Relaxed structures from a DFT study of interstitial Mo in B4C (Cm)

They can include metastable forms and reference structures, such as a clean host or a free molecule. Learned potentials proposed many of the starting structures, and made any amorphous part.

A periodic cell (B252C63Mo, charge -3, net moment 1 μB), relaxed in r2SCAN with forces of up to 0.13 eV/Å left:
316
Lattice="1.4589 0 13.2618 -10.6971 -8.391 -4.4211 10.6971 -8.391 4.4211" pbc="T T T"
B -8.317 -9.294 -3.08
B -8.316 -7.495 -3.082
B -5.373 -9.763 -2.146
B -5.384 -7.025 -2.134
B -4.498 -11.184 -1.627
B -8.888 -8.396 -1.639
B -4.512 -5.603 -1.622
B -6.294 -11.183 -1.52
B -6.307 -5.603 -1.51
C -5.252 -8.399 -1.308
B -2.219 -5.596 -0.855
B -2.219 -11.19 -0.839
B -6.598 -8.384 -0.841
C -3.556 -11.183 -0.331
C -7.941 -8.396 -0.35
C -3.557 -5.607 -0.347
C -2.62 -2.779 -0.098
C -2.642 -13.978 -0.013
B -0.024 -11.183 0.022
B -4.383 -8.392 0.013
C -2.652 -8.388 -0.008
B 0.877 -15.334 0.514
B 0.851 -12.619 0.536
B -3.502 -12.544 0.534
B -7.892 -9.754 0.517
B -3.511 -9.824 0.536
B 0.854 -9.751 0.543
B -7.9 -7.035 0.515
B -3.519 -6.95 0.542
B 0.868 -7.033 0.518
B -3.501 -4.223 0.47
B 0.875 -4.155 0.51
B 0.881 -1.434 0.509
B -6.381 -10.286 1.338
B -6.389 -6.502 1.339
B 2.377 -6.485 1.334
B 2.38 -4.687 1.337
B -1.976 -3.688 1.277
B -1.957 -1.883 1.256
B -0.574 -15.874 1.422
B -2.015 -14.899 1.365
B -2.003 -13.092 1.359
B 2.368 -12.088 1.353
B 2.372 -10.28 1.359
B -4.958 -9.301 1.438
B -2.01 -9.28 1.362
B -4.969 -7.487 1.439
B -2.018 -7.475 1.366
B -0.577 -6.496 1.427
B -0.567 -4.681 1.409
B -0.556 -0.906 1.401
B -0.588 -12.094 1.45
B -0.589 -10.273 1.453
B -3.392 -4.251 2.161
B 0.94 -15.361 2.263
B -3.437 -12.565 2.283
B 0.933 -12.608 2.281
B 5.307 -12.572 2.271
B -7.822 -9.772 2.266
B -3.445 -9.808 2.285
B 0.933 -9.764 2.287
B 5.31 -9.777 2.278
B -7.836 -7.03 2.255
B 0.943 -7.013 2.264
B -3.488 -6.944 2.305
B 5.315 -6.946 2.273
B 0.94 -4.169 2.26
B 5.325 -4.213 2.277
B 0.938 -1.426 2.263
B -2.532 -2.752 2.691
B -2.576 -13.998 2.798
B 1.815 -11.187 2.801
B -2.581 -8.379 2.803
B 6.19 -8.36 2.784
B 1.817 -5.588 2.779
B 0.013 -11.187 2.915
B -4.378 -8.386 2.914
B 4.393 -8.365 2.908
B 0.024 -5.594 2.891
C 1.059 -13.989 3.095
C -3.305 -11.186 3.111
C 5.442 -11.176 3.053
C -7.694 -8.404 3.098
C 1.06 -8.382 3.103
C -3.384 -5.573 3.09
C 5.452 -5.577 3.108
C 1.056 -2.799 3.093
B 8.496 -8.367 3.538
B -0.282 -13.989 3.579
B -4.651 -11.188 3.576
B 4.116 -11.188 3.57
B -9.036 -8.391 3.574
B -0.28 -8.381 3.591
B 4.107 -5.601 3.575
B -0.287 -2.792 3.59
B -4.779 -5.317 3.823
C 7.161 -8.341 4.039
C -1.618 -13.981 4.084
C -5.992 -11.188 4.072
C 2.777 -11.191 4.082
C -1.622 -8.402 4.088
C -6.154 -5.733 4.108
C 2.765 -5.593 4.071
C -1.618 -2.763 4.083
B 6.338 -11.176 4.34
B 1.929 -13.989 4.416
C 3.662 -13.996 4.394
B -2.435 -11.19 4.432
C -0.704 -11.191 4.405
B -6.828 -8.429 4.431
C -5.087 -8.411 4.407
B 1.944 -8.389 4.418
C 3.669 -8.369 4.39
B -2.394 -5.653 4.362
C -0.691 -5.61 4.377
B 6.323 -5.583 4.429
Mo -3.716 -3.75 4.381
B 1.935 -2.8 4.41
C 3.673 -2.795 4.387
B 7.246 -9.729 4.84
B 2.813 -12.555 4.946
B -5.939 -9.842 4.949
B 2.827 -9.823 4.942
B -5.979 -7.009 4.946
B 2.812 -6.951 4.943
B 2.824 -4.23 4.932
B -1.564 -12.627 4.953
B -1.558 -9.758 4.954
B -1.569 -7.048 4.959
B 7.187 -7.023 4.958
B -1.55 -4.172 4.984
B 5.779 -10.219 5.701
B 4.341 -9.26 5.733
B -0.068 -15.887 5.754
B 1.351 -14.901 5.839
B 1.365 -13.079 5.847
B 4.327 -13.089 5.76
B -0.05 -12.093 5.765
B 5.752 -12.068 5.764
B -0.042 -10.293 5.766
B -4.43 -9.301 5.768
B 1.386 -9.306 5.849
B -4.434 -7.495 5.767
B 1.379 -7.495 5.845
B 4.325 -7.474 5.765
B -0.025 -6.52 5.757
B -0.001 -4.735 5.764
B 1.385 -3.72 5.839
B 4.327 -3.691 5.757
B 1.36 -1.895 5.844
B -0.069 -0.906 5.767
B -3.004 -12.095 5.865
B -3 -10.284 5.867
B -7.389 -9.332 5.859
B -7.393 -7.525 5.874
B -2.981 -6.525 5.884
B 5.742 -6.492 5.857
B 5.749 -4.676 5.857
B -2.924 -4.694 6.154
B 7.349 -9.695 6.554
B -1.481 -12.613 6.701
B 2.889 -12.568 6.692
B -5.865 -9.827 6.699
B -1.474 -9.779 6.703
B 2.91 -9.814 6.691
B -1.451 -7.054 6.703
B -5.871 -6.989 6.698
B 2.889 -6.968 6.69
B 7.216 -7.048 6.733
B -1.337 -4.193 6.721
B 2.893 -4.218 6.681
B 6.275 -10.979 7.112
B 3.731 -14.023 7.212
B -0.59 -11.196 7.217
B -4.991 -8.401 7.212
B 3.78 -8.373 7.226
B -0.54 -5.635 7.213
B 3.756 -2.797 7.204
B 1.949 -13.991 7.303
B -2.395 -11.193 7.333
B -6.786 -8.408 7.328
B 1.976 -8.397 7.32
B 10.707 -8.394 7.314
B 6.329 -5.598 7.332
B 1.952 -2.804 7.309
B -2.327 -5.657 7.389
C -1.354 -13.988 7.522
C -5.725 -11.189 7.534
C 3.053 -11.189 7.513
C -1.335 -8.42 7.534
C 7.288 -8.427 7.514
C -5.722 -5.635 7.541
C 3.026 -5.584 7.507
C -1.485 -2.831 7.509
B -2.69 -8.38 7.976
B 1.692 -5.604 7.997
B 1.738 -11.184 8.062
B 5.954 -8.918 8.126
C 0.365 -11.191 8.505
C 5.689 -10.473 8.534
C -4.028 -8.392 8.498
C 0.368 -5.613 8.525
C 4.647 -8.29 8.551
B -0.482 -13.983 8.844
C 1.249 -13.992 8.811
B -4.855 -11.185 8.847
C -3.122 -11.187 8.823
B 4.028 -11.179 8.794
B -9.228 -8.385 8.826
C -7.499 -8.39 8.813
C 1.252 -8.399 8.827
B 8.201 -8.392 8.817
C 9.971 -8.385 8.805
C -3.102 -5.611 8.849
B 3.877 -5.565 8.845
C 5.614 -5.574 8.822
B -0.603 -2.796 8.816
C 1.202 -2.803 8.787
B -0.48 -8.407 8.856
B -4.859 -5.609 8.853
B 4.75 -12.756 9.349
B 0.361 -4.224 9.346
B 0.358 -1.379 9.338
B 0.384 -15.421 9.365
B -3.982 -12.621 9.368
B 0.404 -12.551 9.367
B 0.387 -9.837 9.379
B 9.123 -9.79 9.369
B -3.981 -9.748 9.365
B 4.569 -9.614 9.414
B -3.985 -7.036 9.376
B 0.392 -6.97 9.377
B 4.753 -6.979 9.351
B 9.117 -6.961 9.355
B -4.01 -4.146 9.387
B 4.753 -4.144 9.366
B 1.897 -14.899 10.188
B 1.931 -13.094 10.176
B -2.472 -12.086 10.19
B -2.478 -10.285 10.19
B 6.322 -10.302 10.188
B 1.891 -9.311 10.202
B 1.9 -7.498 10.195
B -2.484 -6.505 10.209
B 6.261 -6.473 10.183
B -2.492 -4.705 10.197
B 6.262 -4.677 10.188
B 1.875 -3.69 10.167
B 1.876 -1.907 10.162
B -1.059 -14.888 10.275
B -1.045 -13.073 10.276
B 3.386 -12.129 10.261
B -5.428 -10.275 10.274
B 3.28 -10.32 10.291
B -1.056 -9.304 10.287
B 7.681 -9.254 10.307
B -1.06 -7.491 10.285
B 7.681 -7.462 10.271
B -5.434 -6.516 10.282
B 3.314 -6.478 10.28
B 3.304 -4.664 10.273
B -1.078 -3.71 10.265
B -1.08 -1.881 10.262
B 6.542 -11.985 10.795
B 0.46 -15.407 11.111
B 0.478 -12.564 11.113
B 0.452 -9.816 11.13
B 4.835 -9.751 11.122
B 9.187 -9.837 11.123
B 0.458 -6.974 11.119
B 4.829 -6.993 11.112
B 9.203 -6.97 11.109
B 0.451 -4.218 11.093
B 4.824 -4.157 11.115
B 0.454 -1.375 11.085
B 4.859 -12.613 11.163
B 1.342 -13.986 11.632
B 1.331 -8.395 11.641
B 10.072 -8.4 11.628
B 5.7 -5.576 11.63
B 1.324 -2.795 11.609
B -0.457 -13.984 11.75
B 8.283 -8.387 11.75
B 3.906 -5.58 11.742
B -0.459 -2.796 11.706
B 3.852 -11.194 11.774
B -0.466 -8.391 11.759
C 0.582 -11.195 11.95
B 5.574 -11.153 11.853
C 4.958 -8.36 11.949
C 0.583 -5.59 11.932
B 7.681 -11.43 12.066
B 3.626 -13.9 12.383
B 3.613 -8.42 12.397
B 7.995 -5.606 12.406
B 3.62 -2.796 12.398
C 2.288 -13.971 12.924
C 2.278 -8.399 12.931
C 11.022 -8.389 12.92
C 6.658 -5.581 12.917
C 2.279 -2.796 12.9
C 6.599 -11.138 13.065
C 7.56 -8.379 13.243
C 3.19 -5.592 13.23
C 3.153 -11.18 13.255
B 5.826 -8.37 13.269
B 1.459 -5.593 13.251
B 6.708 -9.803 13.823
B 6.701 -6.94 13.786
B 8.209 -9.264 14.609
B 8.208 -7.47 14.602
B 5.25 -13.096 14.702
B 5.254 -9.266 14.706
B 5.258 -7.458 14.699
B 5.268 -3.703 14.696
C 11.302 -8.399 16.345

A periodic cell (B252C63Mo, charge -1, net moment 1 μB), relaxed in r2SCAN with forces of up to 0.27 eV/Å left:
316
Lattice="1.4589 0 13.2618 -10.6971 -8.391 -4.4211 10.6971 -8.391 4.4211" pbc="T T T"
B -8.31 -9.286 -3.078
B -8.317 -7.487 -3.077
B -5.371 -9.763 -2.142
B -5.376 -7.022 -2.134
B -4.497 -11.185 -1.625
B -8.883 -8.389 -1.633
B -4.503 -5.599 -1.631
B -6.295 -11.184 -1.518
B -6.298 -5.596 -1.511
C -5.246 -8.394 -1.309
B -2.209 -5.602 -0.857
B -2.217 -11.186 -0.84
B -6.591 -8.386 -0.837
C -3.549 -5.601 -0.355
C -3.553 -11.18 -0.331
C -7.934 -8.387 -0.344
C -2.625 -2.774 -0.111
C -2.644 -13.977 -0.021
B -0.021 -11.182 0.015
B -4.378 -8.385 0.012
C -2.645 -8.384 -0.014
B 0.868 -15.334 0.522
B 0.854 -12.617 0.534
B -3.504 -12.544 0.53
B -3.506 -9.82 0.533
B -7.881 -9.747 0.519
B 0.856 -9.746 0.535
B -7.884 -7.026 0.522
B 0.871 -7.026 0.523
B -3.51 -6.946 0.536
B -3.499 -4.215 0.453
B 0.875 -4.151 0.514
B 0.889 -1.43 0.511
B -1.955 -1.867 1.239
B 2.373 -12.087 1.347
B -6.371 -10.28 1.34
B 2.373 -10.281 1.347
B 2.378 -6.482 1.339
B 2.38 -4.684 1.342
B -1.981 -3.678 1.271
B -0.577 -15.874 1.424
B -2.015 -14.9 1.358
B -2.002 -13.091 1.352
B -0.583 -12.094 1.447
B -0.584 -10.273 1.447
B -4.949 -9.291 1.439
B -2.002 -9.278 1.354
B -4.954 -7.475 1.443
B -2.007 -7.475 1.357
B -6.373 -6.49 1.351
B -0.575 -6.493 1.429
B -0.571 -4.676 1.413
B -0.549 -0.902 1.399
B -3.408 -4.231 2.155
B 0.938 -15.358 2.269
B -3.436 -12.564 2.277
B 0.939 -12.606 2.28
B 5.318 -12.569 2.258
B -7.81 -9.762 2.267
B -3.437 -9.804 2.283
B 0.939 -9.761 2.28
B 5.314 -9.79 2.254
B -7.816 -7.015 2.269
B 0.942 -7.007 2.269
B 5.317 -6.951 2.26
B -3.457 -6.943 2.295
B 0.939 -4.163 2.265
B 5.323 -4.215 2.276
B 0.946 -1.419 2.263
B -2.52 -2.716 2.658
B -2.573 -13.998 2.792
B 1.821 -11.185 2.794
B -2.567 -8.377 2.799
B 6.192 -8.366 2.764
B 1.815 -5.583 2.786
B 0.02 -11.185 2.912
B -4.363 -8.379 2.915
B 4.394 -8.373 2.892
B 0.016 -5.587 2.898
C 5.443 -11.177 3.036
C 1.064 -13.984 3.099
C -3.3 -11.185 3.103
C -7.677 -8.394 3.099
C 1.071 -8.38 3.095
C -3.367 -5.563 3.096
C 5.45 -5.586 3.099
C 1.073 -2.79 3.094
B 8.503 -8.346 3.529
B -0.28 -13.989 3.576
B -4.645 -11.189 3.572
B 4.115 -11.185 3.56
B -9.02 -8.382 3.567
B -0.27 -8.401 3.571
B 4.108 -5.591 3.577
B -0.272 -2.798 3.564
B -4.739 -5.301 3.745
C 7.163 -8.336 4.019
C -1.618 -13.989 4.081
C -5.985 -11.187 4.072
C 2.78 -11.185 4.079
C -1.605 -8.405 4.082
C -6.09 -5.696 4.135
C 2.765 -5.585 4.073
C -1.606 -2.764 4.06
B 6.34 -11.171 4.32
B 1.938 -13.982 4.418
C 3.673 -13.986 4.397
B -2.432 -11.191 4.424
C -0.699 -11.192 4.401
B -6.815 -8.42 4.43
C -5.076 -8.41 4.407
B 1.942 -8.385 4.415
C 3.668 -8.368 4.381
B -2.432 -5.657 4.425
C -0.698 -5.601 4.399
B 6.32 -5.585 4.423
Mo -3.662 -3.675 4.355
B 1.945 -2.793 4.413
C 3.679 -2.791 4.392
B 7.251 -9.717 4.821
B -1.561 -12.63 4.946
B 2.819 -12.547 4.946
B -5.935 -9.843 4.947
B -1.556 -9.761 4.95
B 2.825 -9.819 4.939
B -5.95 -7.006 4.948
B 7.186 -7.021 4.948
B 2.812 -6.945 4.938
B 2.822 -4.227 4.937
B -1.542 -7.063 4.956
B -1.53 -4.172 4.974
B 5.748 -12.061 5.742
B 5.774 -10.205 5.674
B 4.337 -9.251 5.725
B -0.061 -15.881 5.752
B 1.364 -14.892 5.844
B 1.374 -13.072 5.849
B 4.331 -13.079 5.757
B -0.047 -12.092 5.763
B -0.043 -10.293 5.764
B -4.428 -9.313 5.771
B 1.383 -9.302 5.848
B -4.429 -7.522 5.772
B 1.38 -7.487 5.848
B 4.324 -7.467 5.758
B -0.034 -6.514 5.773
B -0.022 -4.714 5.783
B 1.382 -3.704 5.847
B 4.329 -3.689 5.758
B 1.371 -1.886 5.844
B -0.053 -0.896 5.758
B -3 -12.097 5.858
B -2.998 -10.287 5.861
B -7.379 -9.324 5.857
B -7.382 -7.515 5.867
B -2.972 -6.586 5.883
B 5.743 -6.493 5.852
B 5.748 -4.679 5.853
B -2.98 -4.811 6.051
B 7.347 -9.677 6.535
B -1.481 -12.614 6.694
B 2.897 -12.559 6.696
B -5.865 -9.831 6.699
B -1.477 -9.779 6.699
B 2.91 -9.806 6.687
B -1.456 -7.059 6.707
B -5.866 -7.003 6.699
B 2.89 -6.961 6.686
B 7.217 -7.045 6.726
B -1.429 -4.206 6.732
B 2.895 -4.214 6.684
B 6.265 -10.963 7.069
B 3.752 -13.997 7.234
B -0.596 -11.194 7.213
B -4.99 -8.413 7.217
B 3.775 -8.366 7.217
B -0.563 -5.623 7.223
B 3.765 -2.792 7.204
B 1.96 -13.98 7.313
B -2.398 -11.194 7.33
B -6.784 -8.411 7.327
B 1.976 -8.392 7.318
B 10.711 -8.393 7.312
B 6.331 -5.599 7.328
B 1.969 -2.795 7.313
B -2.365 -5.645 7.381
C -1.356 -13.989 7.514
C -5.723 -11.192 7.532
C 3.049 -11.18 7.52
C -1.338 -8.418 7.535
C 7.281 -8.429 7.511
C 3.028 -5.581 7.509
C -1.375 -2.808 7.518
C -5.755 -5.673 7.574
B 1.715 -11.18 8.018
B -2.69 -8.404 7.99
B 1.695 -5.605 7.999
B 5.933 -8.897 8.097
C 0.36 -11.187 8.499
C 5.664 -10.493 8.508
C -4.029 -8.399 8.501
C 4.643 -8.279 8.542
C 0.364 -5.61 8.518
B -0.486 -13.982 8.835
C 1.247 -13.984 8.808
B -4.855 -11.185 8.847
C -3.122 -11.187 8.822
B 4.015 -11.16 8.798
B -9.222 -8.383 8.825
C -7.495 -8.387 8.815
C 1.257 -8.395 8.823
B 8.199 -8.404 8.812
C 9.976 -8.388 8.801
C -3.117 -5.618 8.839
B 3.879 -5.561 8.846
C 5.617 -5.574 8.819
B -0.491 -2.797 8.831
C 1.245 -2.799 8.8
B -0.474 -8.403 8.853
B -4.861 -5.619 8.857
B 4.753 -6.971 9.347
B 9.115 -6.968 9.349
B 0.389 -1.359 9.346
B 0.39 -15.416 9.359
B 4.803 -12.744 9.422
B -3.985 -12.62 9.368
B 0.392 -12.546 9.358
B -3.98 -9.753 9.37
B 0.394 -9.833 9.374
B 9.136 -9.795 9.357
B 4.606 -9.6 9.395
B -3.986 -7.046 9.378
B 0.396 -6.966 9.375
B -3.987 -4.17 9.369
B 0.392 -4.236 9.355
B 4.761 -4.144 9.366
B 1.904 -14.889 10.182
B 1.911 -13.081 10.157
B -2.476 -12.086 10.19
B 3.352 -12.097 10.236
B -2.475 -10.287 10.193
B 6.293 -10.338 10.191
B 1.896 -9.3 10.2
B 1.904 -7.492 10.193
B -2.479 -6.508 10.199
B 6.262 -6.481 10.181
B -2.477 -4.705 10.187
B 6.269 -4.683 10.186
B 1.895 -3.691 10.175
B 1.895 -1.901 10.169
B -1.055 -14.887 10.266
B -1.052 -13.073 10.27
B -5.427 -10.274 10.276
B 3.295 -10.305 10.293
B -1.052 -9.303 10.283
B 7.685 -9.296 10.304
B -1.053 -7.489 10.281
B 7.677 -7.48 10.266
B -5.43 -6.512 10.288
B 3.315 -6.475 10.279
B 3.316 -4.664 10.278
B -1.054 -3.709 10.257
B -1.056 -1.88 10.253
B 6.212 -12.254 10.568
B 0.466 -15.4 11.105
B 0.47 -12.557 11.105
B 0.459 -9.813 11.124
B 4.846 -9.762 11.111
B 9.209 -9.815 11.109
B 0.464 -6.971 11.119
B 4.829 -6.998 11.105
B 9.205 -6.969 11.101
B 0.465 -4.218 11.098
B 4.834 -4.162 11.116
B 0.467 -1.368 11.092
B 4.72 -12.652 11.222
B 1.339 -13.975 11.622
B 1.337 -8.392 11.64
B 10.082 -8.389 11.624
B 5.705 -5.582 11.628
B 1.336 -2.792 11.614
B -0.458 -13.978 11.743
B 5.636 -11.204 11.739
B 8.286 -8.382 11.739
B 3.911 -5.583 11.744
B -0.449 -2.794 11.7
B 3.881 -11.178 11.78
B -0.461 -8.39 11.755
C 0.584 -11.19 11.945
C 4.962 -8.378 11.932
C 0.593 -5.587 11.933
B 3.603 -13.978 12.437
B 7.974 -11.181 12.419
B 3.619 -8.395 12.404
B 7.996 -5.59 12.405
B 3.626 -2.798 12.405
C 2.26 -13.97 12.929
C 2.285 -8.389 12.93
C 11.034 -8.385 12.911
C 6.658 -5.58 12.915
C 2.284 -2.792 12.907
C 6.649 -11.172 12.969
C 7.562 -8.376 13.227
C 3.192 -5.587 13.234
C 3.159 -11.174 13.251
B 5.825 -8.373 13.252
B 1.462 -5.59 13.254
B 6.702 -9.802 13.79
B 6.702 -6.94 13.773
B 8.215 -9.272 14.592
B 8.212 -7.474 14.587
B 5.26 -13.086 14.694
B 5.254 -9.28 14.686
B 5.259 -7.465 14.685
B 5.267 -3.701 14.696
C 11.31 -8.39 16.343

A periodic cell (B252C63Mo, charge +1, net moment 1 μB), relaxed in r2SCAN with forces of up to 0.25 eV/Å left:
316
Lattice="1.4589 0 13.2618 -10.6971 -8.391 -4.4211 10.6971 -8.391 4.4211" pbc="T T T"
B -8.315 -9.292 -3.08
B -8.318 -7.493 -3.078
B -5.376 -9.766 -2.144
B -5.379 -7.026 -2.133
B -4.503 -11.189 -1.628
B -8.881 -8.393 -1.633
B -4.505 -5.603 -1.625
B -6.299 -11.187 -1.518
B -6.302 -5.601 -1.511
C -5.247 -8.397 -1.309
B -2.209 -5.61 -0.863
B -2.223 -11.187 -0.843
B -6.592 -8.395 -0.837
C -3.559 -11.182 -0.335
C -7.934 -8.394 -0.343
C -3.546 -5.601 -0.349
C -2.635 -2.783 -0.083
C -2.645 -13.98 -0.029
B -0.021 -11.187 0.011
B -4.376 -8.387 0.01
C -2.642 -8.39 -0.016
B 0.867 -15.344 0.524
B 0.856 -12.622 0.53
B -3.504 -12.544 0.522
B -7.879 -9.751 0.522
B -3.505 -9.824 0.531
B 0.856 -9.75 0.533
B -7.883 -7.033 0.52
B -3.501 -6.952 0.533
B 0.872 -7.028 0.523
B -3.517 -4.225 0.466
B 0.872 -4.154 0.517
B 0.877 -1.436 0.515
B -1.999 -14.885 1.338
B -1.998 -13.084 1.344
B 2.373 -12.091 1.344
B -6.368 -10.28 1.343
B 2.372 -10.288 1.344
B -1.998 -9.289 1.35
B -1.994 -7.49 1.349
B -6.373 -6.492 1.348
B 2.381 -6.486 1.337
B 2.381 -4.688 1.34
B -1.987 -3.683 1.28
B -1.988 -1.858 1.277
B -0.575 -15.874 1.424
B -0.581 -12.096 1.442
B -0.583 -10.279 1.443
B -4.946 -9.291 1.439
B -4.947 -7.473 1.443
B -0.572 -6.501 1.431
B -0.572 -4.684 1.421
B -0.563 -0.899 1.413
B -3.423 -4.227 2.177
B 0.939 -15.361 2.269
B -3.432 -12.559 2.271
B 0.939 -12.612 2.275
B 5.317 -12.573 2.265
B -7.806 -9.763 2.272
B -3.434 -9.807 2.28
B 0.939 -9.767 2.277
B 5.312 -9.8 2.256
B -7.816 -7.018 2.268
B -3.425 -6.961 2.282
B 0.948 -7.014 2.268
B 5.316 -6.96 2.258
B 0.942 -4.171 2.268
B 5.318 -4.218 2.272
B 0.941 -1.421 2.265
B -2.503 -2.745 2.672
B -2.56 -13.986 2.786
B 1.816 -11.191 2.79
B -2.555 -8.388 2.796
B 6.19 -8.377 2.767
B 1.821 -5.59 2.786
B 0.018 -11.192 2.911
B -4.355 -8.378 2.91
B 4.393 -8.382 2.89
B 0.028 -5.599 2.9
C 1.066 -13.989 3.094
C -3.301 -11.187 3.099
C 5.44 -11.183 3.05
C -7.677 -8.391 3.099
C 1.076 -8.385 3.09
C -3.314 -5.584 3.1
C 5.45 -5.592 3.092
C 1.079 -2.794 3.097
B 8.495 -8.354 3.529
B -0.266 -2.846 3.542
B -0.276 -13.988 3.572
B -4.643 -11.183 3.574
B 4.103 -11.192 3.552
B -9.021 -8.387 3.57
B -0.265 -8.42 3.561
B 4.108 -5.589 3.569
B -4.661 -5.37 3.704
C 7.156 -8.355 4.032
C -1.615 -13.994 4.079
C -5.981 -11.186 4.079
C 2.77 -11.191 4.074
C -1.597 -8.417 4.082
C -6.046 -5.615 4.093
C 2.768 -5.588 4.075
C -1.599 -2.805 4.076
B 6.331 -11.172 4.336
B 1.933 -13.992 4.415
C 3.666 -13.989 4.394
B -2.435 -11.196 4.421
C -0.701 -11.199 4.402
B -6.807 -8.394 4.421
C -5.072 -8.389 4.399
B 1.941 -8.388 4.411
C 3.665 -8.378 4.377
B -2.383 -5.67 4.44
C -0.67 -5.625 4.412
B 6.319 -5.586 4.413
Mo -3.609 -3.649 4.404
B 1.949 -2.797 4.42
C 3.681 -2.794 4.394
B -1.565 -12.634 4.945
B 2.803 -12.553 4.938
B -5.933 -9.828 4.943
B -1.557 -9.771 4.949
B 2.812 -9.827 4.929
B 7.22 -9.724 4.853
B -5.941 -6.957 4.941
B 7.191 -7.02 4.932
B 2.814 -6.949 4.934
B 2.83 -4.23 4.941
B -1.523 -7.089 4.965
B -1.457 -4.221 4.999
B 4.311 -13.085 5.748
B 5.747 -10.213 5.699
B 4.318 -9.266 5.718
B 4.324 -7.478 5.748
B -0.056 -15.891 5.755
B 1.365 -14.902 5.844
B 1.362 -13.087 5.845
B -0.055 -12.101 5.765
B 5.73 -12.083 5.752
B -0.048 -10.3 5.769
B -7.376 -9.307 5.85
B -4.427 -9.3 5.766
B 1.375 -9.302 5.845
B -4.426 -7.505 5.767
B 1.388 -7.493 5.849
B -0.019 -6.527 5.781
B 5.747 -6.495 5.842
B 0.012 -4.723 5.802
B 5.75 -4.68 5.848
B 4.335 -3.689 5.76
B -0.047 -0.908 5.763
B -3.008 -12.104 5.852
B -3.005 -10.288 5.855
B -7.379 -7.493 5.856
B -2.958 -6.587 5.88
B 1.4 -3.708 5.858
B 1.376 -1.893 5.852
B -2.919 -4.829 6.048
B 7.272 -9.718 6.601
B -1.493 -12.623 6.692
B 2.874 -12.566 6.685
B -5.864 -9.821 6.693
B -1.486 -9.786 6.698
B 2.893 -9.813 6.678
B -1.442 -7.069 6.718
B -5.866 -6.984 6.695
B 2.894 -6.967 6.685
B 7.256 -7.01 6.685
B -1.406 -4.214 6.749
B 2.906 -4.217 6.69
B 6.119 -11.006 7.123
B 3.749 -13.987 7.214
B -0.622 -11.203 7.215
B -4.988 -8.401 7.213
B 3.769 -8.385 7.193
B -0.549 -5.637 7.24
B 3.772 -2.793 7.208
B 1.956 -13.988 7.313
B -2.415 -11.2 7.324
B -6.784 -8.402 7.322
B 1.974 -8.396 7.319
B 10.716 -8.395 7.315
B 6.34 -5.59 7.32
B 1.978 -2.799 7.322
B -2.345 -5.66 7.4
C -1.363 -13.999 7.514
C -5.73 -11.192 7.52
C 2.956 -11.185 7.498
C -1.343 -8.426 7.54
C 7.369 -8.397 7.496
C 3.034 -5.591 7.507
C -1.366 -2.818 7.523
C -5.759 -5.645 7.567
B 1.621 -11.191 7.977
B -2.693 -8.422 8.007
B 6.027 -8.367 7.995
B 1.707 -5.607 8.014
C 0.305 -11.194 8.518
C 5.41 -10.943 8.534
C -4.035 -8.398 8.502
C 4.688 -8.347 8.504
C 0.374 -5.615 8.529
B -0.492 -13.991 8.836
C 1.241 -13.987 8.81
B -4.864 -11.188 8.841
C -3.131 -11.191 8.818
B 3.816 -11.174 8.83
B -9.23 -8.389 8.828
C -7.502 -8.392 8.813
C 1.252 -8.402 8.824
B 8.245 -8.402 8.825
C 9.992 -8.4 8.806
C -3.113 -5.625 8.845
B 3.887 -5.582 8.839
C 5.619 -5.587 8.815
B -0.482 -2.803 8.839
C 1.25 -2.803 8.808
B -0.479 -8.407 8.857
B -4.859 -5.617 8.856
B 4.691 -9.708 9.348
B 0.385 -15.424 9.358
B 4.788 -12.659 9.381
B -3.992 -12.623 9.365
B 0.377 -12.556 9.366
B -3.988 -9.756 9.368
B 0.382 -9.837 9.381
B 9.151 -9.815 9.36
B -3.987 -7.05 9.38
B 0.395 -6.973 9.38
B 4.75 -7.005 9.364
B 9.126 -6.965 9.356
B -3.984 -4.176 9.373
B 0.396 -4.24 9.365
B 4.761 -4.151 9.363
B 0.39 -1.363 9.352
B 1.896 -14.89 10.182
B 1.892 -13.091 10.177
B -2.483 -12.091 10.186
B -2.481 -10.29 10.19
B 6.258 -10.337 10.196
B 1.886 -9.297 10.203
B 1.898 -7.5 10.195
B -2.481 -6.511 10.204
B 6.265 -6.493 10.182
B -2.476 -4.708 10.194
B 6.269 -4.694 10.182
B 1.9 -3.695 10.179
B 1.899 -1.898 10.174
B -1.061 -14.898 10.267
B -1.064 -13.083 10.273
B 3.316 -12.103 10.267
B -5.434 -10.278 10.274
B 3.297 -10.276 10.28
B -1.058 -9.304 10.288
B 7.682 -9.311 10.272
B -1.055 -7.491 10.284
B 7.683 -7.49 10.265
B -5.432 -6.514 10.285
B 3.312 -6.495 10.276
B 3.318 -4.679 10.272
B -1.052 -3.713 10.266
B -1.056 -1.887 10.26
B 6.242 -12.268 10.588
B 0.458 -15.409 11.106
B 0.456 -12.565 11.112
B 0.454 -9.818 11.129
B 4.857 -9.768 11.099
B 9.205 -9.829 11.11
B 0.461 -6.975 11.123
B 4.829 -7.012 11.11
B 9.206 -6.977 11.105
B 0.468 -4.221 11.107
B 4.834 -4.17 11.113
B 0.466 -1.373 11.098
B 4.736 -12.626 11.224
B 1.326 -13.986 11.627
B 1.332 -8.396 11.643
B 10.079 -8.4 11.626
B 5.707 -5.592 11.628
B 1.34 -2.795 11.62
B -0.467 -13.987 11.74
B 5.627 -11.199 11.745
B 8.281 -8.396 11.736
B 3.911 -5.592 11.743
B -0.45 -2.797 11.714
B 3.864 -11.178 11.772
B -0.464 -8.394 11.757
C 0.58 -11.195 11.946
C 4.958 -8.395 11.925
C 0.595 -5.592 11.937
B 7.992 -11.181 12.45
B 3.617 -8.39 12.415
B 7.993 -5.59 12.414
B 3.623 -2.796 12.41
B 3.598 -14.009 12.453
C 2.254 -13.98 12.928
C 2.282 -8.392 12.931
C 11.031 -8.394 12.912
C 6.654 -5.588 12.917
C 2.282 -2.796 12.914
C 6.652 -11.184 12.959
C 3.158 -11.177 13.249
B 5.824 -8.384 13.25
C 7.558 -8.388 13.224
C 3.191 -5.59 13.234
B 1.46 -5.594 13.257
B 6.703 -9.81 13.789
B 6.7 -6.949 13.772
B 8.214 -9.284 14.594
B 8.21 -7.486 14.586
B 5.26 -13.088 14.694
B 5.253 -9.291 14.685
B 5.258 -7.475 14.682
B 5.262 -3.703 14.694
C 11.303 -8.395 16.348
